Relaxed structures from a DFT study of an O vacancy holding one H in amorphous InGaZnO4 of low density (5.53 g/cm³)

They can include metastable forms and reference structures, such as a clean host or a free molecule. Learned potentials proposed many of the starting structures, and made any amorphous part.

A periodic cell (24 Ga, 1 H, 24 In, 95 O and 24 Zn atoms, charge +1), relaxed in r2SCAN:
168
Lattice="13.0894 0 0 0 13.0894 0 0 0 13.0894" pbc="T T T"
In 1.123 0.242 0.071
O 7.682 2.246 0.099
Ga 9.46 2.487 0.075
Ga 4.046 0.835 0.185
Zn 3.646 4.118 0.182
O 9.774 6.934 0.219
O 8.006 9.565 0.151
O 9.675 4.336 0.264
In 9.733 10.811 0.332
O 11.613 12.012 0.319
In 12.996 10.31 0.528
O 1.818 3.617 0.749
O 4.675 2.473 0.785
Zn 11.478 7.603 0.797
O 13.008 6.193 0.949
O 4.295 10.494 0.861
O 5.391 8.01 0.995
Zn 5.816 11.704 1.093
O 2.938 0.052 1.449
Ga 6.463 2.114 1.357
O 1.466 8.944 1.353
Zn 2.587 10.994 1.432
O 10.406 1.867 1.522
O 11.239 9.475 1.49
O 0.124 1.142 1.62
Zn 7.282 8.63 1.607
O 4.214 5.28 1.869
In 9.302 5.7 1.932
Ga 5.609 6.476 2.01
O 9.275 12.07 1.973
O 6.166 0.387 2.081
Ga 1.029 2.645 2.106
O 7.443 6.66 2.091
O 0.822 11.491 2.054
In 11.219 0.027 2.177
O 6.573 10.448 2.423
Zn 4.729 9.337 2.452
O 12.725 3.698 2.75
O 6.162 3.206 2.849
Zn 4.183 3.473 2.814
Ga 11.022 2.898 2.919
O 10.991 6.855 2.923
In 12.896 5.756 2.988
Ga 8.085 11.307 3.104
Zn 2.711 0.394 3.346
O 2.432 2.374 3.331
Zn 1.655 8.666 3.252
O 9.87 4.246 3.37
O 3.132 9.93 3.376
In 11.136 9.703 3.545
Zn 3.326 6.126 3.64
O 4.876 7.42 3.578
O 9.022 9.822 3.63
O 1.536 6.764 3.665
O 11.661 11.72 3.739
Ga 0.38 11.46 3.799
Ga 5.891 0.22 3.85
O 11.307 1.383 3.95
O 0.307 9.657 4.423
O 4.259 12.766 4.377
O 7.366 12.337 4.515
Ga 6.61 3.238 4.608
O 3.733 4.424 4.556
O 1.644 12.395 4.707
Ga 10.934 6.782 4.832
O 7.531 7.707 4.944
O 8.262 2.496 4.993
Zn 2.308 3.174 5.149
O 12.437 5.763 5.101
Ga 5.764 8.106 5.061
In 3.54 10.913 5.128
O 5.86 1.604 5.18
Ga 8.822 8.943 5.236
O 10.675 8.562 5.272
O 6.389 4.813 5.441
O 5.379 9.872 5.422
In 9.449 4.05 5.549
O 9.5 6.057 5.626
Ga 11.32 1.247 5.775
Zn 1.18 6.293 5.776
In 7.981 0.729 6.009
Ga 4.559 5.298 6.093
O 11.051 3.044 6.214
O 3.046 6.525 6.169
Zn 6.735 10.974 6.221
Ga 0.742 9.595 6.293
O 9.915 0.265 6.472
O 2.629 1.748 6.474
O 1.247 4.242 6.539
In 4.504 0.872 6.621
In 7.546 6.233 6.574
O 5.498 6.985 6.56
O 2.591 9.616 6.55
O 8.29 9.99 6.597
In 1.363 13.011 6.745
O 12.792 1.118 6.841
O 0.355 7.878 6.765
O 3.42 12.165 6.946
O 0.005 11.125 7.027
Zn 3.771 7.986 7.147
O 6.445 12.725 7.071
In 12.444 4.017 7.289
O 4.368 4.026 7.365
O 8.578 4.491 7.595
Zn 2.53 3.465 7.765
O 11.669 5.806 8.122
O 8.44 7.309 8.098
Ga 12.274 7.551 8.074
Zn 8.893 9.185 8.264
Zn 9.596 0.198 8.421
O 4.705 9.138 8.434
In 3.414 10.748 8.448
In 11.537 11.089 8.449
O 8.051 1.41 8.516
O 11.07 8.899 8.514
O 4.987 1.342 8.709
O 9.422 11.236 8.725
Ga 6.549 0.361 8.829
O 1.409 0.114 8.917
In 9.683 5.879 8.866
Zn 12.819 1.175 8.951
Zn 8.071 3.336 9.106
Zn 4.883 3.419 9.122
O 12.274 3.017 9.157
O 11.274 0.046 9.274
O 1.765 10.03 9.41
H 2.797 6.806 9.484
O 2.966 3.091 9.568
O 0.103 7.518 9.743
In 3.027 1.086 9.946
O 6.467 4.05 9.922
Ga 5.786 8.731 9.878
Zn 1.938 8.278 9.99
O 7.616 9.12 10.025
O 3.67 12.125 10.076
O 6.639 12.12 10.05
O 9.61 4.242 10.305
O 5.298 7.014 10.367
O 12.236 10.813 10.414
In 1.07 11.665 10.523
Ga 11.219 3.284 10.643
Zn 13.08 5.837 10.577
In 8.428 11.046 10.551
O 10.238 6.899 10.686
In 11.582 8.772 10.684
Ga 6.188 5.488 11.016
Ga 3.455 6.389 11.018
Ga 5.136 11.734 11.119
O 5.232 9.912 11.207
O 0.112 0.401 11.306
O 9.925 9.672 11.513
In 11.186 12.968 11.456
O 12.146 4.576 11.596
O 10.527 1.95 11.696
O 1.662 5.79 11.719
O 7.762 6.125 11.691
O 4.501 5.096 11.846
O 2.956 8.063 11.802
In 8.541 8.104 11.814
Ga 9.601 5.5 11.914
O 9.257 12.307 11.913
O 2.766 1.106 12.005
O 12.678 8.499 12.435
O 1.468 11.304 12.549
O 5.349 12.777 12.603
Zn 4.399 9.022 12.709
Zn 0.456 4.554 12.926
In 1.346 7.454 13.067

A periodic cell (24 Ga, 1 H, 24 In, 95 O and 24 Zn atoms, charge +1), relaxed in HSE06:
168
Lattice="13.0894 0 0 0 13.0894 0 0 0 13.0894" pbc="T T T"
In 1.122 0.239 0.068
O 7.685 2.24 0.137
Ga 9.454 2.489 0.08
Ga 4.035 0.832 0.176
Zn 3.673 4.125 0.192
O 9.659 4.336 0.246
O 9.768 6.921 0.207
O 8.039 9.54 0.154
In 9.728 10.811 0.323
O 11.596 12.004 0.322
In 12.979 10.314 0.542
O 4.679 2.461 0.767
O 1.834 3.61 0.75
Zn 11.462 7.597 0.814
O 13.028 6.202 0.949
O 4.284 10.495 0.871
O 5.388 8.012 1.007
Zn 5.793 11.712 1.102
O 2.933 0.052 1.443
Ga 6.446 2.103 1.369
O 1.45 8.957 1.35
Zn 2.568 10.988 1.417
O 10.427 1.864 1.505
O 11.237 9.476 1.512
O 0.133 1.143 1.606
Zn 7.274 8.62 1.593
O 4.228 5.277 1.882
In 9.289 5.676 1.915
Ga 5.607 6.48 2.018
O 9.281 12.061 1.966
O 6.154 0.381 2.096
Ga 1.035 2.643 2.099
O 7.44 6.638 2.078
O 0.81 11.489 2.062
In 11.215 0.028 2.168
O 6.578 10.447 2.414
Zn 4.721 9.342 2.455
O 12.729 3.701 2.73
Zn 4.172 3.491 2.839
Ga 11.031 2.897 2.904
O 6.137 3.171 2.876
O 10.977 6.793 2.88
In 12.907 5.752 2.975
Ga 8.074 11.321 3.093
Zn 2.708 0.392 3.346
O 2.419 2.374 3.341
Zn 1.637 8.678 3.25
O 9.848 4.213 3.35
O 3.128 9.925 3.394
In 11.114 9.752 3.549
O 1.533 6.768 3.644
O 4.891 7.42 3.584
Zn 3.332 6.15 3.694
O 9.018 9.862 3.655
O 11.668 11.741 3.736
Ga 0.383 11.465 3.806
Ga 5.878 0.221 3.863
O 11.306 1.385 3.938
O 0.302 9.673 4.436
O 4.253 12.751 4.375
O 7.364 12.349 4.506
Ga 6.59 3.229 4.63
O 3.727 4.424 4.579
O 1.636 12.399 4.721
Ga 10.916 6.764 4.782
O 7.536 7.704 4.941
O 8.237 2.501 5.029
O 12.437 5.788 5.066
Ga 5.774 8.103 5.065
In 3.541 10.908 5.133
O 5.842 1.592 5.198
Zn 2.303 3.169 5.166
O 10.666 8.542 5.215
Ga 8.822 8.94 5.228
O 5.375 9.865 5.43
In 9.461 4.031 5.536
O 6.377 4.8 5.467
O 9.49 6.03 5.581
Ga 11.33 1.25 5.759
Zn 1.172 6.307 5.773
In 7.982 0.717 5.998
Ga 4.557 5.311 6.109
O 3.058 6.555 6.122
O 11.083 3.055 6.182
Zn 6.74 10.961 6.232
Ga 0.74 9.6 6.298
O 9.913 0.292 6.46
O 2.638 1.745 6.491
In 4.502 0.859 6.636
O 1.228 4.247 6.564
In 7.559 6.221 6.555
O 5.509 6.987 6.56
O 2.587 9.633 6.559
O 8.287 9.963 6.599
O 12.789 1.09 6.835
O 0.361 7.886 6.782
In 1.367 13.007 6.754
O 3.419 12.164 6.947
O -0.001 11.115 7.048
Zn 3.783 8.007 7.133
O 6.469 12.721 7.071
In 12.434 4.016 7.306
O 4.34 4.086 7.407
O 8.605 4.489 7.586
Zn 2.529 3.468 7.78
O 11.666 5.808 8.112
O 8.447 7.281 8.079
Ga 12.276 7.548 8.081
Zn 8.894 9.158 8.261
Zn 9.613 0.198 8.405
O 4.708 9.159 8.44
O 8.067 1.409 8.526
O 11.067 8.883 8.516
In 3.421 10.763 8.457
In 11.534 11.069 8.457
O 5.012 1.346 8.687
O 9.434 11.232 8.707
Ga 6.568 0.366 8.825
O 1.407 0.101 8.93
Zn 12.802 1.157 8.939
In 9.69 5.875 8.861
O 12.249 3 9.146
Zn 8.07 3.342 9.095
Zn 4.883 3.409 9.126
O 11.272 0.022 9.293
O 1.802 10.06 9.449
H 2.802 6.816 9.495
O 2.97 3.054 9.576
O 0.099 7.52 9.749
In 3.025 1.066 9.947
O 6.468 4.062 9.917
Ga 5.79 8.746 9.879
Zn 1.926 8.3 10.016
O 7.623 9.123 10.018
O 3.74 12.152 10.039
O 6.68 12.139 10.057
O 9.62 4.256 10.305
O 5.298 7.035 10.373
O 12.241 10.77 10.393
In 8.454 11.042 10.525
In 1.029 11.661 10.532
Ga 11.221 3.292 10.648
Zn 0.03 5.83 10.579
O 10.228 6.899 10.677
In 11.575 8.755 10.689
Ga 6.184 5.502 11.003
Ga 3.463 6.415 11.033
Ga 5.174 11.749 11.108
O 5.255 9.928 11.21
O 0.09 0.38 11.321
O 9.925 9.67 11.5
In 11.168 12.993 11.472
O 12.191 4.552 11.578
O 10.514 1.959 11.692
O 1.673 5.818 11.732
O 7.753 6.143 11.679
O 4.507 5.116 11.843
O 2.953 8.075 11.82
In 8.553 8.105 11.805
Ga 9.573 5.505 11.905
O 9.264 12.288 11.901
O 2.754 1.075 11.996
O 12.661 8.508 12.446
O 1.436 11.307 12.552
O 5.342 12.777 12.603
Zn 4.412 9.037 12.707
Zn 0.482 4.568 12.934
In 1.331 7.478 13.067

A periodic cell (24 Ga, 24 In, 96 O and 24 Zn atoms), relaxed in r2SCAN:
168
Lattice="13.0894 0 0 0 13.0894 0 0 0 13.0894" pbc="T T T"
In 1.131 0.243 0.092
O 7.693 2.263 0.101
Ga 9.473 2.497 0.07
Ga 4.045 0.851 0.184
Zn 3.657 4.177 0.191
O 8.022 9.549 0.196
O 9.709 4.341 0.287
O 9.797 6.941 0.26
O 11.614 12.013 0.34
In 9.74 10.811 0.358
In 12.999 10.315 0.547
O 4.678 2.489 0.777
O 1.828 3.628 0.753
Zn 11.511 7.605 0.817
O 4.29 10.491 0.877
O 13.044 6.219 0.974
O 5.382 8.02 1.079
Zn 5.801 11.709 1.092
O 2.937 0.065 1.448
Ga 6.463 2.119 1.351
O 1.475 8.95 1.359
O 10.408 1.858 1.516
O 11.246 9.475 1.52
Zn 2.584 10.984 1.45
O 0.121 1.154 1.632
Zn 7.282 8.626 1.651
O 4.219 5.293 1.892
In 9.306 5.711 1.962
O 9.273 12.062 2
O 6.167 0.393 2.08
Ga 1.034 2.658 2.107
Ga 5.598 6.489 2.106
O 0.822 11.503 2.073
In 11.217 0.023 2.188
O 7.445 6.664 2.153
O 6.561 10.465 2.436
Zn 4.737 9.355 2.5
O 6.17 3.211 2.841
Zn 4.18 3.496 2.803
O 12.726 3.709 2.756
Ga 11.029 2.896 2.906
In 12.905 5.764 3.017
O 11.012 6.858 2.959
Ga 8.078 11.293 3.122
Zn 2.695 0.395 3.348
O 2.421 2.374 3.338
Zn 1.644 8.672 3.261
O 9.864 4.226 3.362
O 3.121 9.931 3.39
In 11.122 9.687 3.578
O 8.998 9.789 3.642
O 1.513 6.782 3.716
O 4.876 7.417 3.685
Ga 5.873 0.203 3.848
Zn 3.322 6.18 3.839
Ga 0.36 11.465 3.815
O 11.64 11.717 3.751
O 11.301 1.386 3.951
O 4.241 12.741 4.342
O 0.268 9.658 4.421
O 7.357 12.335 4.52
Ga 6.605 3.214 4.598
O 3.756 4.375 4.561
O 1.621 12.411 4.714
Ga 10.929 6.774 4.869
O 8.254 2.475 4.997
O 7.43 7.753 5.062
In 3.516 10.918 5.15
O 5.838 1.591 5.175
Zn 2.312 3.162 5.164
O 12.425 5.743 5.155
Ga 5.644 8.101 5.252
O 10.636 8.548 5.309
Ga 8.778 8.938 5.268
O 6.409 4.791 5.438
In 9.435 4.038 5.541
O 9.425 6.045 5.52
O 5.356 9.9 5.471
Ga 11.327 1.257 5.776
Zn 1.206 6.332 5.831
In 7.989 0.702 6
Ga 4.599 5.218 6.095
O 3.119 6.511 6.089
O 11.05 3.055 6.209
Ga 0.71 9.627 6.303
Zn 6.716 10.969 6.276
O 9.924 0.284 6.49
O 2.619 1.757 6.498
O 1.266 4.27 6.552
In 7.557 6.221 6.602
O 2.521 9.705 6.554
O 8.319 10.047 6.614
In 4.506 0.916 6.663
O 5.506 6.89 6.717
O 12.806 1.13 6.823
O 0.326 7.901 6.77
In 1.373 13.005 6.761
O 13.035 11.162 7.01
O 3.443 12.203 6.97
O 6.463 12.746 7.093
In 12.433 4.096 7.237
O 4.394 3.947 7.364
O 8.597 4.503 7.604
Zn 3.813 7.468 7.709
Zn 2.522 3.501 7.802
O 11.613 5.854 8.066
O 8.489 7.334 8.079
Ga 12.236 7.589 8.078
Zn 8.912 9.216 8.278
Zn 9.601 0.24 8.445
In 3.4 10.671 8.386
O 11.05 8.953 8.529
O 4.766 9.129 8.459
In 11.531 11.134 8.47
O 8.057 1.434 8.558
O 5.002 1.35 8.749
O 9.42 11.294 8.758
O 1.389 0.15 8.926
Ga 6.564 0.372 8.854
Zn 12.816 1.234 8.905
In 9.678 5.898 8.906
O 12.275 3.076 9.123
Zn 8.081 3.352 9.123
Zn 4.88 3.432 9.17
O 2.824 6.76 9.24
O 11.287 0.099 9.284
O 1.709 10.085 9.384
O 2.972 3.08 9.588
O 0.017 7.541 9.758
In 3.04 1.066 9.94
O 6.481 4.081 9.925
Zn 1.879 8.311 9.893
Ga 5.825 8.775 9.919
O 7.664 9.143 10.04
O 3.663 12.088 10.05
O 6.64 12.13 10.071
O 9.621 4.259 10.325
O 5.395 7.056 10.418
O 12.216 10.86 10.444
Zn 0.117 5.828 10.545
In 1.075 11.693 10.535
Ga 11.247 3.313 10.638
In 8.433 11.072 10.581
O 10.209 6.929 10.719
In 11.581 8.8 10.706
Ga 3.494 6.405 10.941
Ga 6.215 5.502 11.053
Ga 5.117 11.734 11.118
O 0.118 0.415 11.341
O 5.307 9.927 11.284
In 11.2 12.976 11.465
O 12.182 4.609 11.573
O 9.931 9.692 11.55
O 10.547 1.973 11.69
O 1.695 5.79 11.741
O 4.514 5.103 11.823
O 7.783 6.118 11.758
O 2.985 8.068 11.771
In 8.55 8.11 11.841
Ga 9.624 5.514 11.947
O 9.267 12.328 11.946
O 2.77 1.09 11.996
O 12.685 8.516 12.453
O 1.467 11.306 12.563
O 5.34 12.785 12.601
Zn 4.401 9.001 12.736
Zn 0.472 4.59 12.935
In 1.382 7.48 13.038

A periodic cell (24 Ga, 1 H, 24 In, 95 O and 24 Zn atoms, net moment 1 μB), relaxed in r2SCAN:
168
Lattice="13.0894 0 0 0 13.0894 0 0 0 13.0894" pbc="T T T"
In 1.127 0.249 0.089
O 7.683 2.297 0.126
Ga 9.462 2.522 0.121
Ga 4.049 0.836 0.195
Zn 3.63 4.129 0.213
O 9.746 6.965 0.245
O 7.99 9.597 0.18
O 9.711 4.369 0.288
In 9.736 10.824 0.347
O 11.614 12.034 0.342
In 12.996 10.319 0.53
O 1.795 3.64 0.739
O 4.671 2.473 0.809
Zn 11.46 7.617 0.813
O 12.98 6.184 0.943
O 4.299 10.51 0.873
O 5.392 8.024 0.991
Zn 5.826 11.713 1.106
O 1.479 8.939 1.345
Ga 6.46 2.127 1.375
Zn 2.584 10.995 1.445
O 2.944 0.049 1.46
O 11.234 9.499 1.497
O 0.131 1.152 1.638
O 10.403 1.88 1.56
Zn 7.288 8.645 1.638
O 4.221 5.285 1.891
In 9.308 5.725 1.972
Ga 5.605 6.493 2.01
O 9.275 12.094 1.985
O 6.177 0.397 2.097
Ga 1.034 2.666 2.107
O 7.438 6.675 2.11
O 0.817 11.489 2.07
In 11.225 0.039 2.206
O 6.568 10.467 2.448
Zn 4.726 9.346 2.462
Zn 4.203 3.48 2.845
O 12.736 3.715 2.757
Ga 11.042 2.913 2.948
O 6.181 3.211 2.873
O 10.977 6.908 2.922
In 12.886 5.78 2.987
Ga 8.087 11.327 3.115
O 2.443 2.376 3.322
Zn 1.659 8.672 3.25
Zn 2.715 0.401 3.356
O 9.896 4.262 3.389
O 3.126 9.953 3.38
Zn 3.322 6.124 3.638
O 1.544 6.773 3.645
O 4.86 7.448 3.574
In 11.137 9.7 3.554
O 9.019 9.831 3.618
Ga 0.382 11.454 3.819
O 11.663 11.719 3.754
Ga 5.906 0.241 3.869
O 11.326 1.397 3.978
O 0.308 9.651 4.437
O 4.27 12.794 4.396
O 7.385 12.363 4.528
Ga 6.655 3.263 4.628
O 3.731 4.427 4.561
O 1.653 12.392 4.716
Ga 10.917 6.812 4.848
O 7.499 7.746 4.931
O 8.304 2.548 5.047
Zn 2.286 3.158 5.141
O 12.433 5.833 5.063
Ga 5.735 8.134 5.068
In 3.533 10.934 5.137
O 5.899 1.623 5.202
Ga 8.802 8.964 5.23
O 10.653 8.588 5.292
O 5.374 9.906 5.418
O 6.366 4.829 5.451
O 9.427 6.073 5.521
In 9.547 4.068 5.616
Ga 11.361 1.314 5.809
Zn 1.164 6.272 5.783
In 7.994 0.762 6.03
Ga 4.541 5.311 6.092
O 11.215 3.132 6.202
O 3.028 6.531 6.178
Zn 6.729 10.996 6.231
Ga 0.744 9.579 6.315
O 1.23 4.213 6.431
O 9.933 0.347 6.496
O 2.635 1.746 6.487
In 7.535 6.245 6.545
In 4.51 0.895 6.633
O 5.479 7.003 6.554
O 2.596 9.625 6.556
O 8.285 10.012 6.594
O 0.371 7.869 6.804
In 1.385 13.004 6.769
O 12.794 1.051 6.885
O 3.437 12.171 6.964
O 0.011 11.106 7.052
O 6.459 12.742 7.082
Zn 3.746 7.985 7.168
O 4.34 4.062 7.382
In 12.52 4.083 7.474
O 8.586 4.505 7.601
Zn 2.485 3.576 7.789
O 11.502 5.881 7.951
O 8.388 7.328 8.083
Ga 12.29 7.529 8.118
Zn 8.893 9.19 8.257
Zn 9.63 0.198 8.431
O 4.724 9.146 8.423
O 8.076 1.413 8.54
O 11.064 8.877 8.542
In 3.427 10.748 8.466
In 11.553 11.037 8.495
O 5.014 1.358 8.713
O 9.423 11.217 8.718
Ga 6.568 0.37 8.842
H 0.892 4.848 8.827
O 1.408 0.117 8.948
In 9.637 5.917 8.89
Zn 12.788 1.134 8.961
O 12.012 2.873 9.122
Zn 8.089 3.342 9.115
Zn 4.885 3.426 9.114
O 11.273 13.061 9.329
O 1.769 10.067 9.421
O 2.982 3.083 9.568
O 0.092 7.454 9.794
In 3.039 1.089 9.948
O 6.472 4.05 9.923
Ga 5.782 8.729 9.875
O 7.608 9.123 10.044
Zn 1.806 8.348 10.117
O 3.711 12.144 10.071
O 6.666 12.129 10.065
Zn 0.451 5.485 10.237
O 5.274 6.993 10.33
O 9.576 4.282 10.354
O 12.259 10.739 10.45
In 1.041 11.68 10.54
In 8.456 11.048 10.553
Ga 11.195 3.325 10.687
O 10.142 6.938 10.708
In 11.567 8.691 10.716
Ga 6.193 5.473 11.034
Ga 3.507 6.395 11.085
Ga 5.161 11.742 11.124
O 5.226 9.914 11.206
O 0.098 0.409 11.337
O 12.266 4.602 11.462
O 9.93 9.68 11.539
In 11.167 13.013 11.503
O 10.517 1.982 11.749
O 1.769 5.77 11.744
O 7.721 6.148 11.75
O 2.943 8.092 11.787
In 8.512 8.134 11.84
O 4.569 5.126 11.947
Ga 9.555 5.532 11.941
O 9.247 12.319 11.933
O 2.77 1.104 12.014
O 12.675 8.51 12.469
O 1.474 11.315 12.562
O 5.362 12.783 12.615
Zn 4.393 9.047 12.718
Zn 0.42 4.567 12.894
In 1.32 7.433 13.065

A periodic cell (24 Ga, 1 H, 24 In, 95 O and 24 Zn atoms, net moment 1 μB), relaxed in HSE06:
168
Lattice="13.0894 0 0 0 13.0894 0 0 0 13.0894" pbc="T T T"
In 1.12 0.249 0.094
Ga 9.457 2.516 0.09
Ga 4.027 0.834 0.179
O 7.682 2.305 0.165
Zn 3.649 4.138 0.227
O 9.745 6.944 0.221
O 8.026 9.555 0.16
O 9.701 4.359 0.252
In 9.734 10.811 0.328
O 11.596 12.015 0.333
In 12.983 10.316 0.543
O 4.672 2.462 0.767
O 1.807 3.607 0.758
Zn 11.445 7.606 0.83
O 12.992 6.192 0.947
O 4.285 10.517 0.886
O 5.371 8.021 0.999
Zn 5.802 11.727 1.11
O 1.452 8.947 1.346
Ga 6.43 2.131 1.382
Zn 2.568 11.007 1.441
O 2.938 0.065 1.471
O 10.425 1.864 1.505
O 11.23 9.492 1.522
O 0.141 1.142 1.646
Zn 7.261 8.615 1.587
O 4.201 5.274 1.926
In 9.28 5.689 1.928
Ga 5.576 6.482 2.009
O 9.282 12.067 1.968
O 6.176 0.398 2.1
Ga 1.042 2.653 2.135
O 7.415 6.633 2.074
O 0.801 11.482 2.069
In 11.22 0.029 2.18
O 6.578 10.453 2.418
Zn 4.715 9.347 2.458
O 12.715 3.703 2.729
Ga 11.024 2.901 2.904
O 6.119 3.188 2.901
Zn 4.144 3.503 2.896
O 10.952 6.819 2.879
In 12.886 5.753 2.973
Ga 8.078 11.322 3.093
Zn 1.63 8.664 3.243
O 9.842 4.216 3.348
Zn 2.719 0.428 3.387
O 2.426 2.402 3.377
O 3.116 9.921 3.39
O 1.52 6.757 3.625
O 4.885 7.437 3.578
In 11.118 9.748 3.561
O 9.02 9.865 3.655
Zn 3.325 6.166 3.777
Ga 0.385 11.45 3.815
O 11.671 11.739 3.751
Ga 5.895 0.221 3.863
O 11.287 1.386 3.938
O 0.29 9.655 4.439
O 4.274 12.739 4.373
O 7.38 12.353 4.508
Ga 6.598 3.237 4.648
O 3.754 4.416 4.648
O 1.655 12.362 4.72
Ga 10.892 6.774 4.787
O 7.525 7.712 4.927
O 8.253 2.527 5.045
O 12.411 5.811 5.041
Ga 5.768 8.122 5.056
In 3.526 10.902 5.132
O 5.874 1.583 5.208
O 10.651 8.549 5.23
Ga 8.81 8.944 5.226
Zn 2.346 3.166 5.315
O 5.375 9.882 5.412
O 9.435 6.029 5.522
In 9.506 4.032 5.57
O 6.348 4.754 5.576
Ga 11.344 1.269 5.759
Zn 1.146 6.296 5.768
In 7.986 0.732 5.999
O 3.053 6.617 6.035
Ga 4.546 5.351 6.143
O 11.163 3.086 6.159
Zn 6.734 10.962 6.237
Ga 0.733 9.579 6.309
O 2.666 1.629 6.412
O 9.916 0.323 6.462
O 1.232 4.285 6.524
In 4.511 0.813 6.625
In 7.552 6.225 6.554
O 5.508 7.019 6.55
O 2.578 9.624 6.56
O 8.278 9.961 6.601
O 12.784 1.028 6.83
O 0.366 7.868 6.805
In 1.396 13.003 6.753
O 3.441 12.119 6.955
Zn 3.765 8.026 7.126
O 13.088 11.09 7.061
O 6.486 12.716 7.077
In 12.469 4.054 7.368
O 4.194 4.401 7.621
O 8.623 4.492 7.593
O 11.571 5.845 8.004
O 8.42 7.289 8.08
Ga 12.31 7.521 8.134
Zn 2.376 4.141 8.181
Zn 8.906 9.157 8.26
Zn 9.634 0.181 8.399
O 4.731 9.168 8.426
O 8.094 1.409 8.529
O 11.076 8.859 8.538
In 3.431 10.757 8.485
In 11.553 11.025 8.491
O 5.046 1.381 8.644
O 9.441 11.209 8.702
Ga 6.583 0.382 8.822
O 1.395 0.104 8.941
Zn 12.77 1.132 8.894
H 1.042 5.014 8.887
In 9.676 5.895 8.874
O 12.112 2.925 9.1
Zn 8.097 3.343 9.104
Zn 4.891 3.394 9.107
O 11.272 13.065 9.319
O 1.808 10.097 9.479
O 3.022 3.073 9.661
O 0.105 7.483 9.807
In 3.007 1.09 9.929
O 6.484 4.049 9.918
Ga 5.784 8.748 9.877
O 7.615 9.132 10.03
O 3.787 12.199 10.008
Zn 1.86 8.344 10.097
O 6.706 12.163 10.065
O 9.62 4.282 10.33
Zn 0.457 5.546 10.316
O 5.293 7.023 10.354
O 12.256 10.725 10.422
In 8.474 11.045 10.526
In 1.005 11.686 10.552
Ga 11.236 3.327 10.661
O 10.165 6.931 10.687
In 11.577 8.694 10.716
Ga 6.195 5.479 11.014
Ga 3.521 6.429 11.107
Ga 5.191 11.775 11.102
O 5.239 9.947 11.197
O 0.077 0.392 11.354
O 12.308 4.571 11.469
O 9.934 9.674 11.513
In 11.157 13.027 11.496
O 10.512 1.989 11.705
O 7.739 6.151 11.704
O 1.787 5.792 11.809
O 2.945 8.108 11.822
In 8.539 8.121 11.807
Ga 9.557 5.528 11.913
O 9.261 12.297 11.912
O 2.747 1.042 11.995
O 4.585 5.157 11.955
O 12.654 8.517 12.481
O 1.441 11.32 12.567
O 5.348 12.786 12.61
Zn 4.4 9.078 12.711
Zn 0.447 4.568 12.928
In 1.307 7.457 13.069
